Relaxed structures from a DFT study of a free-standing (111) film of 4 cation layers cut from non-polar orthorhombic (Pbcn) Hf0.5Zr0.5O2; indexed on a 4.9 × 5.7 × 5.2 Å cell, Hf and Zr in alternate planes, bare

They can include metastable forms, forms that only their symmetry keeps from distorting, and reference structures, such as a clean host or a free molecule. Many lattices were held, and may come from another functional. Learned potentials proposed many of the starting structures, and made any amorphous part.

A film (8 Hf, 32 O and 8 Zr atoms), relaxed in r2SCAN+rVV10:
48
Lattice="7.185 0 0 -3.4089 6.7305 0 0 0 24.7" pbc="T T F"
O 0.97 2.046 7.014
O 3.225 0.128 7.247
O 5.212 2.65 7.199
O 3.348 6.027 7.456
Hf 1.304 0.325 7.915
Zr 4.959 0.672 7.951
Hf -0.172 3.231 8.175
Zr 3.71 3.945 8.211
O 1.666 4.05 8.641
O -1.616 4.853 8.56
O -0.36 1.435 9.086
O 3.882 2.14 9.23
O 1.276 6.483 9.763
O 1.819 0.385 9.948
O 3.577 4.725 10.162
O -0.198 3.689 10.371
Hf 1.599 4.714 10.701
Zr -1.731 5.143 10.812
Hf 3.603 1.147 10.984
Zr 0.244 1.574 11.09
O 2.095 2.61 11.393
O 5.457 1.584 11.621
O 0.036 5.903 11.848
O -2.795 6.601 12.111
O 5.009 4.171 12.566
O 2.197 4.863 12.772
O 0.139 2.499 13.03
O 3.53 1.43 13.222
Hf 5.361 2.445 13.566
Zr 2.014 2.879 13.646
Hf 3.929 5.595 13.835
Zr 0.605 6.047 13.928
O 5.828 0.349 14.246
O -1.386 6.068 14.471
O 3.827 3.638 14.692
O 0.957 4.307 14.91
O 1.735 1.909 15.424
O -1.179 2.587 15.559
O 3.924 0.052 16.003
O 3.828 5.902 16.049
Hf 1.896 0.067 16.4
Zr 5.794 0.783 16.493
Hf 0.665 3.322 16.664
Zr 4.31 3.703 16.764
O -1.108 4.762 17.156
O 0.455 1.358 17.442
O 2.377 3.907 17.407
O 4.715 2.009 17.686

A film (8 Hf, 32 O and 8 Zr atoms), relaxed in r2SCAN+rVV10:
48
Lattice="7.185 0 0 -3.4089 6.7305 0 0 0 25.4" pbc="T T F"
O 6.075 1.649 7.013
O 1.767 1.389 7.244
O 0.585 6.061 7.308
O 3.913 5.597 7.753
Hf 0.377 2.617 7.967
Hf -1.269 6.299 7.965
Zr 5.614 0.083 8.129
O -1.158 4.117 8.166
Zr 4.085 3.514 8.394
O 2.03 3.723 8.799
O 4.221 1.6 9.054
O -0.06 1.355 9.4
O -1.064 6.414 9.947
O 1.809 6.174 10.21
O 4.141 4.115 10.338
Hf 3.855 0.907 10.941
Hf 2.101 4.293 10.864
O 0.135 3.722 10.969
O 2.253 2.159 11.284
Zr 0.269 1.549 11.384
Zr -1.429 4.94 11.38
O 5.413 1.797 11.887
O -2.928 6.387 12.07
O -0.064 6.231 12.397
O 2.365 4.467 12.92
O -1.945 4.276 13.275
O 0.306 2.188 13.444
Hf 3.75 5.688 13.928
Hf 5.485 2.375 13.957
O 3.509 1.817 14.053
O 5.638 0.243 14.334
Zr 1.882 3.019 14.415
Zr 0.253 6.375 14.452
O -1.854 6.587 14.945
O 0.492 4.512 15.144
O 3.349 4.316 15.403
O 5.785 2.614 15.937
O 1.463 2.355 16.323
O 3.679 0.275 16.503
Hf 1.649 0.391 16.858
Hf 0.067 3.876 17.175
O 3.495 6.628 17.263
Zr 5.335 1.375 17.436
Zr 3.52 4.417 17.413
O -1.577 5.115 17.524
O 1.658 4.687 18.01
O 3.903 2.603 18.126
O -0.454 2.421 18.387

A film (8 Hf, 32 O and 8 Zr atoms), relaxed in r2SCAN+rVV10:
48
Lattice="7.185 0 0 -3.4089 6.7305 0 0 0 24.7" pbc="T T F"
O 1.028 2.017 7.016
O 3.278 0.09 7.246
O 5.267 2.618 7.199
O 3.404 5.996 7.456
Hf 1.359 0.294 7.915
Zr 5.011 0.64 7.95
Hf -0.119 3.2 8.174
Zr 3.762 3.913 8.21
O 1.718 4.026 8.638
O -1.565 4.82 8.561
O -0.306 1.406 9.085
O 3.925 2.103 9.222
O 1.336 6.455 9.766
O 1.871 0.351 9.948
O 3.631 4.68 10.164
O -0.144 3.659 10.371
Hf 1.652 4.683 10.7
Zr -1.679 5.112 10.81
Hf 3.654 1.117 10.981
Zr 0.294 1.541 11.091
O 2.143 2.576 11.393
O 5.504 1.568 11.615
O 0.087 5.875 11.845
O -2.756 6.563 12.104
O 5.072 4.146 12.573
O 2.245 4.828 12.772
O 0.19 2.453 13.035
O 3.58 1.4 13.221
Hf 5.409 2.415 13.565
Zr 2.062 2.846 13.648
Hf 3.977 5.563 13.835
Zr 0.651 6.015 13.926
O 5.873 0.315 14.245
O -1.342 6.049 14.468
O 3.874 3.608 14.691
O 0.996 4.273 14.906
O 1.79 1.883 15.43
O -1.135 2.553 15.559
O 3.971 0.015 16.003
O 3.874 5.871 16.049
Hf 1.942 0.036 16.4
Zr 5.838 0.749 16.492
Hf 0.709 3.291 16.663
Zr 4.352 3.672 16.765
O -1.066 4.729 17.155
O 0.499 1.327 17.44
O 2.419 3.882 17.407
O 4.755 1.976 17.684
